Relaxed structures: Fr2MnCl4

In Fr2MnCl4, one Cl atom in 16 (next to 2 Mn) was replaced by O or Se. All runs used one cell of 28 atoms, in which the atoms and the lattice relaxed.

Fr2MnCl4 (I4/mmm), spin-polarized, relaxed in PBEsol:
{"group": "I4/mmm", "cell": {"a": 5.098, "c": 16.944}, "sites": [["Cl", "4c", 0, 0.5, 0], ["Cl", "4e", 0, 0, 0.145], ["Fr", "4e", 0, 0, 0.3564], ["Mn", "2a", 0, 0, 0]]}

O substituting for Cl (next to 2 Mn) in Fr2MnCl4 (I4/mmm), 1 in 16, spin-polarized, relaxed in PBEsol:
28
Lattice="2.5848 -2.5101 -8.418 -10.3045 0.0011 0.0101 -0.0011 10.0089 0.0091" pbc="T T T"
Cl -2.567 -0.023 -8.409
Cl -7.722 0.586 -8.387
Mn -2.563 2.508 -8.39
Cl -5.047 2.608 -8.403
Cl -0.085 2.609 -8.392
Mn 2.573 2.934 -8.396
O 2.58 4.683 -8.403
Fr -5.209 0.002 -6.072
Fr 0.079 -0.026 -6.057
Cl -7.714 7.324 -6.114
Cl -7.732 2.785 -6.03
Cl -2.573 7.547 -5.958
Cl -2.55 2.448 -5.9
Fr -5.054 4.991 -5.945
Fr -0.086 5.019 -5.933
Cl -5.17 0.058 -2.487
Cl -5.147 4.952 -2.456
Fr -7.629 7.492 -2.488
Fr -2.67 7.518 -2.455
Cl 0.012 -0.189 -2.328
Fr -7.807 2.519 -2.32
Fr -2.503 2.492 -2.326
Cl -0.004 5.29 -2.331
Cl -5.152 7.526 0.005
Mn -10.299 9.064 0.001
Cl -7.749 9.894 -0.006
Cl -2.558 9.899 0.005
Mn -5.164 9.995 -0.007

Se substituting for Cl (next to 2 Mn) in Fr2MnCl4 (I4/mmm), 1 in 16, spin-polarized, relaxed in PBEsol:
28
Lattice="2.59 -2.5087 -8.4556 -10.3448 -0.0002 0.0046 0.0002 10.0325 0.0007" pbc="T T T"
Cl -0.046 -2.477 -8.453
Mn -2.583 2.502 -8.451
Cl -0.046 2.476 -8.449
Mn -7.754 2.6 -8.449
Cl -7.758 2.458 -6.083
Cl -7.758 7.572 -6.085
Fr -5.145 -0.002 -6.032
Fr -0.02 -0.001 -6.026
Cl -2.576 2.504 -5.974
Fr -5.128 5.017 -6.021
Fr -0.031 5.015 -6.016
Cl -2.574 7.526 -5.979
Cl -5.178 0.003 -2.476
Cl -5.18 5.013 -2.471
Cl 0.003 0.049 -2.368
Fr -7.735 2.508 -2.424
Fr -2.61 2.51 -2.418
Cl 0.004 4.968 -2.364
Fr -7.724 7.525 -2.434
Fr -2.626 7.523 -2.429
Cl -7.709 0.031 -0.002
Mn -5.172 0.005 0
Cl -5.172 2.508 0.002
Cl 0 2.508 0
Cl -7.709 4.985 0.002
Cl -5.172 7.524 0.003
Se 0 7.524 0.001
Mn -0.001 9.939 -0.001
